Relaxed structures from a DFT study of these cases:
- (cyclopentadienyl)tris(dimethylamido)hafnium adsorbed on a full inhibitor layer of butylamine (bound by BuNH2 → C4H10N* + ½ H2; 6.1 per nm²) on bare Cu(111)
- the reaction HfCp(NMe2)3 → Hf(C5H5)(NMe2)2* + NMe2* (HfCp(NMe2)3 = (cyclopentadienyl)tris(dimethylamido)hafnium) at a full inhibitor layer of butylamine (bound by BuNH2 → C4H10N* + ½ H2; 6.1 per nm²) on bare Cu(111)
- the reaction [C4H10N]* + HfCp(NMe2)3 → NMe2* + [C4H10N]Hf(C5H5)(NMe2)2 (HfCp(NMe2)3 = (cyclopentadienyl)tris(dimethylamido)hafnium) at a full inhibitor layer of butylamine (bound by BuNH2 → C4H10N* + ½ H2; 6.1 per nm²) on bare Cu(111)
- the reaction HfCp(NMe2)3 → C11H22HfN3* + H* (by C-H scission; HfCp(NMe2)3 = (cyclopentadienyl)tris(dimethylamido)hafnium) at a full inhibitor layer of butylamine (bound by BuNH2 → C4H10N* + ½ H2; 6.1 per nm²) on bare Cu(111)
- (cyclopentadienyl)tris(dimethylamido)hafnium adsorbed on a full inhibitor layer of butylamine (bound by BuNH2 → C4H10N* + ½ H2; 6.1 per nm²), less one molecule per cell, on bare Cu(111)
- the reaction HfCp(NMe2)3 → C11H22HfN3* + H* (by C-H scission; HfCp(NMe2)3 = (cyclopentadienyl)tris(dimethylamido)hafnium) at a full inhibitor layer of butylamine (bound by BuNH2 → C4H10N* + ½ H2; 6.1 per nm²), less one molecule per cell, on bare Cu(111)
- the reaction [C4H10N]* + HfCp(NMe2)3 → NMe2* + [C4H10N]Hf(C5H5)(NMe2)2 (HfCp(NMe2)3 = (cyclopentadienyl)tris(dimethylamido)hafnium) at a full inhibitor layer of butylamine (bound by BuNH2 → C4H10N* + ½ H2; 6.1 per nm²), less one molecule per cell, on bare Cu(111)
- the reaction HfCp(NMe2)3 → Hf(C5H5)(NMe2)2* + NMe2* (HfCp(NMe2)3 = (cyclopentadienyl)tris(dimethylamido)hafnium) at a full inhibitor layer of butylamine (bound by BuNH2 → C4H10N* + ½ H2; 6.1 per nm²), less one molecule per cell, on bare Cu(111)

They can include metastable forms and reference structures, such as a clean host or a free molecule. Learned potentials proposed many of the starting structures, and made any amorphous part.

A slab (C32Cu108H80N8), relaxed in r2SCAN+rVV10 with the first 54 atoms held:
228
Lattice="13.0813 0 0 -6.5407 11.3288 0 0 0 27.5" pbc="T T F"
Cu 2.907 0 6
Cu 7.267 0 6
Cu 11.628 0 6
Cu 0.727 1.259 6
Cu 5.087 1.259 6
Cu 9.448 1.259 6
Cu -1.454 2.518 6
Cu 2.907 2.518 6
Cu 7.267 2.518 6
Cu 0.727 3.776 6
Cu 5.087 3.776 6
Cu 9.448 3.776 6
Cu -1.454 5.035 6
Cu 2.907 5.035 6
Cu 7.267 5.035 6
Cu -3.634 6.294 6
Cu 0.727 6.294 6
Cu 5.087 6.294 6
Cu -1.454 7.553 6
Cu 2.907 7.553 6
Cu 7.267 7.553 6
Cu -3.634 8.811 6
Cu 0.727 8.811 6
Cu 5.087 8.811 6
Cu -5.814 10.07 6
Cu -1.453 10.07 6
Cu 2.907 10.07 6
Cu 1.454 0 8.055
Cu 5.814 0 8.055
Cu 10.174 0 8.055
Cu -0.727 1.259 8.055
Cu 3.634 1.259 8.055
Cu 7.994 1.259 8.055
Cu 1.454 2.518 8.055
Cu 5.814 2.518 8.055
Cu 10.174 2.518 8.055
Cu -0.727 3.776 8.055
Cu 3.634 3.776 8.055
Cu 7.994 3.776 8.055
Cu -2.907 5.035 8.055
Cu 1.454 5.035 8.055
Cu 5.814 5.035 8.055
Cu -0.727 6.294 8.055
Cu 3.634 6.294 8.055
Cu 7.994 6.294 8.055
Cu -2.907 7.553 8.055
Cu 1.454 7.553 8.055
Cu 5.814 7.553 8.055
Cu -5.087 8.811 8.055
Cu -0.727 8.811 8.055
Cu 3.634 8.811 8.055
Cu -2.907 10.07 8.055
Cu 1.454 10.07 8.055
Cu 5.814 10.07 8.055
Cu 2.184 8.796 10.035
Cu 4.326 0.029 10.118
Cu 13.046 0.021 10.117
Cu 2.165 1.24 10.074
Cu 6.536 1.232 10.082
Cu 10.89 1.236 10.079
Cu 0.035 2.514 10.124
Cu 4.395 2.517 10.112
Cu 8.76 2.499 10.12
Cu 2.163 3.799 10.112
Cu 6.519 3.794 10.11
Cu 10.876 3.8 10.127
Cu -0.002 5.029 10.106
Cu 4.364 5.045 10.121
Cu 8.7 5.017 10.074
Cu -2.149 6.276 10.114
Cu 2.198 6.268 10.105
Cu 4.375 7.526 10.116
Cu -0.033 7.552 10.109
Cu 8.687 7.562 10.106
Cu -2.196 8.788 10.077
Cu 6.515 8.782 10.071
Cu 4.37 10.044 10.145
Cu -4.336 10.055 10.115
Cu 0.015 10.074 10.081
Cu 8.699 0.002 10.155
Cu 6.525 6.264 10.168
Cu 2.902 2.515 11.987
Cu 7.273 2.496 11.993
Cu 11.629 2.51 12.004
Cu -3.619 6.284 11.99
Cu 7.24 10.05 11.986
Cu -1.465 10.074 11.99
Cu 0.773 6.372 12.094
Cu 2.914 7.546 12.07
Cu 0.693 8.832 12.093
Cu 2.86 9.993 12.089
Cu 2.915 0.021 12.229
Cu 11.634 0.009 12.229
Cu 0.727 1.283 12.238
Cu 5.09 1.294 12.225
Cu 9.455 1.276 12.235
Cu 0.759 3.814 12.234
Cu 5.137 3.826 12.19
Cu 7.319 5.038 12.194
Cu -1.424 5.071 12.241
Cu 2.932 5.086 12.211
Cu -1.436 7.575 12.248
Cu 7.3 7.552 12.162
Cu -3.628 8.843 12.222
Cu 5.056 8.797 12.216
Cu 9.488 3.789 12.257
Cu 0.739 11.32 12.292
N 6.108 7.951 13.647
N 4.01 4.378 13.707
N 1.769 0.544 13.768
N 6.111 0.636 13.785
N 10.496 0.553 13.767
N -0.346 4.41 13.777
N 8.32 4.374 13.774
N -2.599 8.142 13.769
H 5.64 7.115 13.974
Cu 2.095 8.658 13.962
H 3.555 3.547 14.073
H 3.473 11.062 14.137
H -0.796 3.601 14.196
H 7.844 3.574 14.174
H -3.077 7.343 14.171
H -5.232 11.054 14.154
H -0.895 11.16 14.191
H 6.22 9.796 14.67
H 3.339 1.482 14.842
H 7.697 1.616 14.79
H 1.235 5.382 14.811
H 9.855 5.369 14.842
H 3.982 6.175 14.83
H 8.299 6.219 14.823
H -0.274 6.281 14.774
C 6.558 8.754 14.795
H 7.66 8.784 14.83
H -0.992 9.05 14.815
H -2.507 9.972 14.833
C 2.246 1.352 14.903
C 10.966 1.356 14.908
C 6.612 1.458 14.897
H 12.061 1.475 14.863
H 1.802 2.36 14.864
H 10.533 2.369 14.862
H 6.137 2.452 14.879
C 4.431 5.17 14.873
C 8.764 5.222 14.892
C 0.142 5.267 14.874
H 5.524 5.299 14.865
C -2.089 8.954 14.886
H 4.939 8.246 16.108
C 6.038 8.229 16.122
C 1.89 0.694 16.226
C 10.586 0.706 16.229
C 6.337 0.793 16.236
H 4.466 3.49 16.201
H 2.933 4.342 16.16
C 4.02 4.493 16.173
C 8.407 4.595 16.23
C -0.233 4.691 16.228
H 6.33 7.175 16.22
H -2.063 7.304 16.244
C -2.454 8.33 16.223
H -4.22 11.012 16.242
H 4.46 11.017 16.248
H 0.801 0.562 16.265
H 5.26 0.582 16.299
H 9.494 0.589 16.263
H 8.879 3.605 16.286
H 0.18 3.675 16.307
H 7.323 4.418 16.254
H -1.325 4.579 16.275
H -3.547 8.24 16.279
H 0.302 11.146 16.252
H 6.276 10.062 17.224
H -0.169 6.536 17.333
C 6.558 9.008 17.323
H 7.655 8.994 17.313
H 3.438 1.61 17.405
C 6.759 1.612 17.447
H 12.142 1.616 17.408
H 7.832 1.825 17.389
H 1.917 2.469 17.438
H 10.624 2.481 17.445
H 6.26 2.587 17.417
C 4.413 5.26 17.428
H 5.496 5.427 17.424
C 8.813 5.421 17.443
C 0.245 5.524 17.41
H -3.189 5.604 17.412
H 1.334 5.641 17.355
H 3.958 6.257 17.4
H 8.341 6.409 17.384
C -1.944 9.093 17.436
H -0.85 9.155 17.393
H -2.304 10.127 17.392
C 2.353 1.464 17.454
C 11.056 1.473 17.459
C 4.016 4.547 18.714
C -0.144 4.903 18.746
H 4.962 8.505 18.705
C 6.054 8.467 18.654
H 0.903 0.649 18.85
H 9.607 0.63 18.835
C 1.987 0.766 18.757
C 10.689 0.769 18.758
C 6.446 0.916 18.765
H 4.488 3.563 18.78
H 2.934 4.394 18.762
H 7.367 4.58 18.829
H -1.23 4.799 18.827
C 8.445 4.753 18.761
H -1.991 7.439 18.842
H 6.353 7.424 18.794
H -3.467 8.403 18.82
C -2.376 8.459 18.752
H -4.113 11.094 18.803
H 4.607 11.106 18.807
H 0.418 11.281 18.83
H 5.373 0.723 18.862
H 8.938 3.78 18.858
H 0.286 3.903 18.851
H 6.448 9.043 19.494
H 2.339 1.326 19.626
H 11.018 1.334 19.632
H 6.755 1.52 19.621
H 4.311 5.12 19.595
H 8.74 5.364 19.616
H 0.199 5.505 19.59
H -2.016 9.03 19.61

A slab (C43Cu108H103HfN11, net moment 0.7 μB), relaxed in r2SCAN+rVV10 with the first 54 atoms held:
266
Lattice="13.0813 0 0 -6.5407 11.3288 0 0 0 35" pbc="T T F"
Cu 2.907 0 6
Cu 7.267 0 6
Cu 11.628 0 6
Cu 0.727 1.259 6
Cu 5.087 1.259 6
Cu 9.448 1.259 6
Cu -1.454 2.518 6
Cu 2.907 2.518 6
Cu 7.267 2.518 6
Cu 0.727 3.776 6
Cu 5.087 3.776 6
Cu 9.448 3.776 6
Cu -1.454 5.035 6
Cu 2.907 5.035 6
Cu 7.267 5.035 6
Cu -3.634 6.294 6
Cu 0.727 6.294 6
Cu 5.087 6.294 6
Cu -1.454 7.553 6
Cu 2.907 7.553 6
Cu 7.267 7.553 6
Cu -3.634 8.811 6
Cu 0.727 8.811 6
Cu 5.087 8.811 6
Cu -5.814 10.07 6
Cu -1.453 10.07 6
Cu 2.907 10.07 6
Cu 1.454 0 8.055
Cu 5.814 0 8.055
Cu 10.174 0 8.055
Cu -0.727 1.259 8.055
Cu 3.634 1.259 8.055
Cu 7.994 1.259 8.055
Cu 1.454 2.518 8.055
Cu 5.814 2.518 8.055
Cu 10.174 2.518 8.055
Cu -0.727 3.776 8.055
Cu 3.634 3.776 8.055
Cu 7.994 3.776 8.055
Cu -2.907 5.035 8.055
Cu 1.454 5.035 8.055
Cu 5.814 5.035 8.055
Cu -0.727 6.294 8.055
Cu 3.634 6.294 8.055
Cu 7.994 6.294 8.055
Cu -2.907 7.553 8.055
Cu 1.454 7.553 8.055
Cu 5.814 7.553 8.055
Cu -5.087 8.811 8.055
Cu -0.727 8.811 8.055
Cu 3.634 8.811 8.055
Cu -2.907 10.07 8.055
Cu 1.454 10.07 8.055
Cu 5.814 10.07 8.055
Cu 2.183 8.8 10.045
Cu 4.326 0.027 10.123
Cu 8.699 0.009 10.149
Cu 13.045 0.02 10.119
Cu 2.166 1.24 10.075
Cu 6.534 1.23 10.083
Cu 10.889 1.235 10.082
Cu 0.036 2.515 10.118
Cu 4.4 2.513 10.114
Cu 8.761 2.498 10.123
Cu 2.171 3.798 10.107
Cu 6.523 3.792 10.111
Cu 10.877 3.8 10.122
Cu 0 5.033 10.094
Cu 4.369 5.042 10.118
Cu 8.7 5.017 10.074
Cu -2.152 6.28 10.111
Cu 2.201 6.268 10.102
Cu 4.372 7.521 10.121
Cu -0.037 7.556 10.107
Cu 8.684 7.564 10.11
Cu -2.198 8.789 10.077
Cu 6.512 8.78 10.071
Cu 4.372 10.047 10.137
Cu -4.339 10.055 10.118
Cu 0.011 10.075 10.082
Cu 6.524 6.263 10.172
Cu -1.45 2.512 11.999
Cu 2.909 2.513 11.986
Cu 7.272 2.487 11.996
Cu -3.622 6.283 11.99
Cu 7.236 10.045 11.987
Cu -1.46 10.068 11.993
Cu 0.769 6.37 12.08
Cu 2.881 7.576 12.088
Cu 0.716 8.828 12.112
Cu 2.859 10.002 12.083
Cu 2.91 0.017 12.235
Cu 11.624 0.005 12.235
Cu 0.726 1.285 12.229
Cu 5.09 1.279 12.24
Cu 0.776 3.819 12.203
Cu 5.136 3.816 12.193
Cu 7.319 5.029 12.196
Cu -1.426 5.073 12.221
Cu 2.945 5.11 12.199
Cu 7.291 7.546 12.173
Cu -1.429 7.58 12.242
Cu -3.631 8.84 12.228
Cu 5.047 8.8 12.203
Cu 9.457 1.261 12.25
Cu 9.491 3.784 12.25
Cu 0.742 11.32 12.285
N 6.086 7.966 13.645
N 4.007 4.391 13.698
N -0.302 4.457 13.736
N 1.756 0.548 13.768
N 10.504 0.55 13.793
N 6.122 0.613 13.794
N 8.319 4.351 13.771
N -2.591 8.137 13.768
H 5.589 7.149 13.976
H 3.531 3.573 14.068
Cu 2.137 8.745 14.066
H 7.858 3.542 14.17
H -0.728 3.645 14.172
H -3.062 7.332 14.167
H -5.262 11.069 14.157
H -0.836 11.108 14.193
H 3.507 11.076 14.228
H 10.624 2.446 14.722
H -0.192 6.353 14.686
H 6.11 9.802 14.7
H 3.31 1.523 14.827
H 12.123 1.508 14.768
C 0.196 5.332 14.813
H 5.523 5.318 14.847
H 9.856 5.335 14.847
H 1.292 5.418 14.771
H 3.977 6.19 14.822
H 8.309 6.198 14.813
C 6.518 8.782 14.793
H 7.617 8.879 14.79
H -0.979 9.028 14.826
H -2.487 9.964 14.836
C 2.222 1.366 14.9
C 6.609 1.432 14.916
C 11.026 1.427 14.851
H 7.704 1.544 14.858
H 1.753 2.363 14.867
H 6.174 2.442 14.857
C 4.43 5.188 14.861
C 8.764 5.197 14.89
C -2.076 8.943 14.888
H 2.238 8.877 15.588
H 4.976 8.16 16.142
C 6.073 8.201 16.124
C 1.894 0.699 16.226
C 6.244 0.798 16.25
H 4.477 3.514 16.202
H 0.16 3.755 16.247
H 2.938 4.36 16.154
C 4.026 4.515 16.165
C 8.391 4.58 16.229
H -1.323 4.69 16.167
C -0.228 4.778 16.158
H 6.432 7.166 16.191
H -2.071 7.288 16.237
C -2.451 8.318 16.221
H 0.813 0.506 16.258
H 5.158 0.635 16.267
C 10.68 0.943 16.253
H 8.84 3.579 16.29
H 7.303 4.428 16.253
H -3.546 8.24 16.276
H -4.161 11.043 16.254
H 0.17 11.134 16.299
H 9.588 0.88 16.354
H 4.515 11.248 16.384
H -0.735 1.919 17.191
H 10.886 2.877 17.163
C 11.26 1.86 17.323
H 1.315 5.696 17.329
H 3.972 6.306 17.344
H -0.17 6.613 17.263
C 6.583 8.991 17.322
H 7.676 9.068 17.268
H 6.209 10.019 17.266
H 3.379 1.703 17.416
H 1.819 2.49 17.412
H 6.208 2.616 17.404
C 4.413 5.305 17.407
C 8.816 5.406 17.434
H 5.498 5.457 17.417
H -3.183 5.572 17.395
C 0.225 5.595 17.353
H 8.361 6.401 17.372
C -1.932 9.07 17.437
H -0.838 9.133 17.385
H -2.294 10.104 17.407
C 2.301 1.506 17.45
C 6.649 1.615 17.47
H 7.734 1.765 17.466
H 2.268 8.016 17.936
H 2.533 10.238 18.329
C 10.949 1.427 18.746
H 2.902 4.47 18.725
C 3.984 4.636 18.705
H -1.305 4.843 18.698
C -0.218 4.97 18.67
C -2.357 8.421 18.749
C 6.18 8.379 18.656
H 0.865 0.641 18.827
C 1.944 0.809 18.756
H 5.146 0.824 18.827
C 6.232 0.954 18.778
H 4.463 3.659 18.829
H 0.227 3.979 18.804
H 7.367 4.596 18.835
C 8.448 4.752 18.759
H -1.955 7.406 18.834
H 6.556 7.355 18.753
H -3.447 8.344 18.813
H 5.091 8.344 18.757
H -4.109 11.161 18.826
H 11.322 0.418 18.939
H 9.87 1.416 18.922
H 8.927 3.774 18.859
C 1.883 7.833 18.946
H 0.788 7.874 18.889
H 0.152 11.294 18.869
H 2.174 6.829 19.262
C 2.62 10.041 19.394
H 11.401 2.104 19.476
H 0.068 5.581 19.528
H 6.577 8.96 19.493
H 2.249 1.399 19.624
H 6.539 1.546 19.644
H 4.243 5.251 19.572
H 8.757 5.366 19.609
H -2.014 8.994 19.614
N 2.384 8.821 19.89
H 2.937 10.824 20.068
H -0.219 10.055 20.877
H 2.482 4.666 21.241
H 4.785 8.651 21.173
H -0.653 7.46 21.402
H 5.217 10.348 21.357
H 1.069 5.664 21.579
C 0.015 9.548 21.801
C 4.926 9.447 21.916
C 2.045 5.368 21.966
H 4.712 5.432 22.005
Hf 2.27 8.45 21.975
C -0.199 8.173 22.076
N 2.904 6.518 22.173
H 5.771 9.153 22.555
C 4.186 6.097 22.705
N 3.713 9.665 22.691
H 1.882 4.811 22.902
H 4.83 6.953 22.906
C 0.626 10.127 22.931
H 0.937 11.157 23.019
H 10.674 0.348 23.161
C 0.279 7.907 23.383
H 4.063 5.542 23.647
C 3.89 10.724 23.654
H 0.268 6.95 23.881
C 0.799 9.114 23.908
H 2.986 10.868 24.244
H 4.714 10.5 24.345
H 1.247 9.236 24.883

A slab (C43Cu108H103HfN11), relaxed in r2SCAN+rVV10 with the first 54 atoms held:
266
Lattice="13.0813 0 0 -6.5407 11.3288 0 0 0 35" pbc="T T F"
Cu 2.907 0 6
Cu 7.267 0 6
Cu 11.628 0 6
Cu 0.727 1.259 6
Cu 5.087 1.259 6
Cu 9.448 1.259 6
Cu -1.454 2.518 6
Cu 2.907 2.518 6
Cu 7.267 2.518 6
Cu 0.727 3.776 6
Cu 5.087 3.776 6
Cu 9.448 3.776 6
Cu -1.454 5.035 6
Cu 2.907 5.035 6
Cu 7.267 5.035 6
Cu -3.634 6.294 6
Cu 0.727 6.294 6
Cu 5.087 6.294 6
Cu -1.454 7.553 6
Cu 2.907 7.553 6
Cu 7.267 7.553 6
Cu -3.634 8.811 6
Cu 0.727 8.811 6
Cu 5.087 8.811 6
Cu -5.814 10.07 6
Cu -1.453 10.07 6
Cu 2.907 10.07 6
Cu 1.454 0 8.055
Cu 5.814 0 8.055
Cu 10.174 0 8.055
Cu -0.727 1.259 8.055
Cu 3.634 1.259 8.055
Cu 7.994 1.259 8.055
Cu 1.454 2.518 8.055
Cu 5.814 2.518 8.055
Cu 10.174 2.518 8.055
Cu -0.727 3.776 8.055
Cu 3.634 3.776 8.055
Cu 7.994 3.776 8.055
Cu -2.907 5.035 8.055
Cu 1.454 5.035 8.055
Cu 5.814 5.035 8.055
Cu -0.727 6.294 8.055
Cu 3.634 6.294 8.055
Cu 7.994 6.294 8.055
Cu -2.907 7.553 8.055
Cu 1.454 7.553 8.055
Cu 5.814 7.553 8.055
Cu -5.087 8.811 8.055
Cu -0.727 8.811 8.055
Cu 3.634 8.811 8.055
Cu -2.907 10.07 8.055
Cu 1.454 10.07 8.055
Cu 5.814 10.07 8.055
Cu 4.325 0.027 10.131
Cu 13.063 -0.001 10.061
Cu 2.156 1.234 10.082
Cu 6.53 1.239 10.075
Cu 10.892 1.241 10.057
Cu 0.008 2.505 10.131
Cu 4.377 2.508 10.111
Cu 8.738 2.517 10.083
Cu 2.141 3.789 10.117
Cu 6.514 3.798 10.115
Cu 10.882 3.792 10.146
Cu -0.014 5.024 10.092
Cu 4.342 5.008 10.074
Cu 8.723 5.01 10.082
Cu -2.135 6.285 10.121
Cu 2.191 6.256 10.094
Cu 6.588 6.277 10.11
Cu 4.375 7.555 10.066
Cu 8.705 7.574 10.121
Cu -2.188 8.795 10.078
Cu 2.165 8.802 10.099
Cu 6.528 8.792 10.08
Cu -4.33 10.062 10.132
Cu 0.018 10.067 10.124
Cu -0.013 7.593 10.16
Cu 4.344 10.025 10.157
Cu 2.155 11.296 10.162
Cu 2.859 2.506 11.997
Cu 7.278 2.522 11.995
Cu -3.61 6.281 11.998
Cu 0.764 6.332 12.047
Cu 5.111 6.27 11.985
Cu 2.966 7.495 12.025
Cu -1.463 10.083 12.011
Cu 7.242 10.062 11.993
Cu 9.452 1.239 12.104
Cu 11.572 2.44 12.065
Cu 5.055 11.315 12.104
Cu 7.219 0.086 12.238
Cu 0.668 1.234 12.19
Cu 5.049 1.319 12.222
Cu 0.718 3.78 12.223
Cu 5.117 3.806 12.202
Cu -1.437 5.058 12.244
Cu 7.301 5.058 12.227
Cu 7.314 7.568 12.225
Cu -3.614 8.857 12.227
Cu 2.952 10.004 12.244
Cu 2.914 0.055 12.289
Cu 9.472 3.759 12.272
Cu 2.917 5.022 12.263
Cu -1.408 7.581 12.252
Cu 5.118 8.791 12.267
Cu 0.759 8.871 12.303
N 1.627 0.469 13.767
N 6.054 0.751 13.805
N 3.989 4.249 13.781
N -0.398 4.342 13.775
N 8.359 4.434 13.787
N 6.177 8.039 13.792
N -2.538 8.211 13.765
N 2.016 9.225 13.873
H 2.425 7.135 14.021
H 3.617 3.372 14.135
H -5.28 10.9 14.075
H -0.844 3.532 14.2
H 7.891 3.65 14.226
H 5.765 7.194 14.172
H -3.044 7.441 14.187
H -0.908 11.265 14.238
H 1.788 11.27 14.355
C 2.406 8.048 14.639
H 1.956 2.325 14.701
H 6.108 2.643 14.747
H -3.153 5.495 14.73
H -0.094 6.224 14.686
H -0.928 9.195 14.723
H 7.623 1.741 14.836
H 1.277 5.128 14.821
H 8.343 6.287 14.824
C 2.003 10.318 14.835
C 1.513 1.348 14.935
C 6.526 1.635 14.882
C 4.507 4.996 14.938
H 5.61 5.006 14.935
C 0.177 5.17 14.852
C 8.851 5.31 14.865
H 4.184 6.044 14.875
C 6.664 8.837 14.928
H 7.762 8.932 14.885
C -2.01 9.039 14.864
H 6.25 9.857 14.873
H -2.489 10.031 14.86
H 0.449 1.552 15.145
H 3.401 8.178 15.091
H 2.981 10.404 15.336
H 1.688 7.854 15.454
H 1.248 10.137 15.615
H 3.228 0.745 16.08
C 2.139 0.75 16.188
H 2.922 4.361 16.23
C -0.293 4.722 16.226
C 8.617 4.68 16.228
H -1.808 7.371 16.182
C -2.256 8.373 16.206
H 6.429 0.051 16.316
C 6.163 1.111 16.266
H 4.367 3.367 16.326
H 9.166 3.73 16.273
C 4.018 4.407 16.253
H 7.552 4.424 16.305
H -1.39 4.757 16.26
H 6.609 7.178 16.284
H -3.337 8.221 16.319
H 5.182 8.201 16.343
C 6.276 8.224 16.264
H -4.702 11.026 16.257
H 5.076 1.156 16.4
H -0.015 3.668 16.364
H 7.921 1.908 17.203
H 1.379 5.552 17.301
H -3.016 5.816 17.344
H -0.028 6.588 17.278
H -0.636 9.24 17.323
C 6.847 1.841 17.414
H 2.032 2.523 17.409
C 0.285 5.541 17.376
C 9.006 5.552 17.414
H 4.082 6.206 17.429
H 8.458 6.499 17.366
H -5.132 8.948 17.405
C -1.726 9.144 17.406
H 6.575 10.026 17.386
H -2.124 10.165 17.388
H 0.63 1.479 17.533
C 1.725 1.472 17.465
H 6.486 2.874 17.463
C 4.473 5.183 17.482
H 5.566 5.28 17.466
C 6.854 8.967 17.459
H 3.127 8.597 17.693
H 1.759 9.706 17.67
H 3.405 10.345 17.794
C 2.748 9.539 18.123
H 9.842 1.3 18.528
C 2.303 0.835 18.721
H 3.396 0.83 18.694
C 8.741 4.871 18.75
C -0.132 4.997 18.737
C -2.084 8.479 18.729
H 7.061 0.149 18.762
C 6.634 1.157 18.757
H 9.301 3.934 18.822
H 2.947 4.459 18.847
C 4.037 4.531 18.787
H -1.221 4.983 18.838
H -1.687 7.462 18.781
C 6.393 8.394 18.792
H 5.453 11.04 18.807
H -4.566 11.124 18.819
H 4.437 3.516 18.871
H 0.216 3.968 18.869
H 7.68 4.632 18.871
H 6.676 7.342 18.886
H -3.169 8.414 18.855
H 5.305 8.455 18.889
H 5.571 1.064 18.993
C 10.443 1.191 19.42
H 2.192 7.405 19.533
C 11.573 0.35 19.567
H 1.993 1.368 19.623
H 7.105 1.709 19.575
H 9.04 5.505 19.588
H 0.273 5.597 19.555
H 0.782 8.48 19.551
H 6.83 8.932 19.638
H -1.683 9.035 19.579
N 2.665 9.468 19.56
H 4.38 5.1 19.655
C 1.806 8.356 19.938
C 10.217 1.835 20.655
C 12.05 0.481 20.894
H 9.42 2.53 20.87
H 4.421 7.747 20.933
H -3.216 10.299 20.856
H -0.598 10.644 20.93
H 1.75 8.249 21.024
Hf 3.303 10.669 21.092
H 6.36 11.295 21.317
C 11.206 1.396 21.568
C -3.228 10.419 21.942
C 4.577 7.952 21.993
C -0.728 10.847 21.999
H 5.577 0.588 22.077
N 8.247 0.029 22.17
H 3.078 0.137 22.151
H 5.662 7.926 22.187
H 8.063 1.017 22.291
H -4.044 9.808 22.336
H -1.696 8.965 22.378
N 3.99 9.222 22.362
H 11.293 1.698 22.602
H 4.13 7.126 22.57
H 0.843 9.519 22.638
C -1.888 10.03 22.554
C 0.598 10.585 22.71
H -1.932 10.155 23.641
C 4.155 9.48 23.779
H 0.467 10.788 23.785
H 5.217 9.542 24.067
H 3.67 10.418 24.058
H 3.705 8.677 24.383
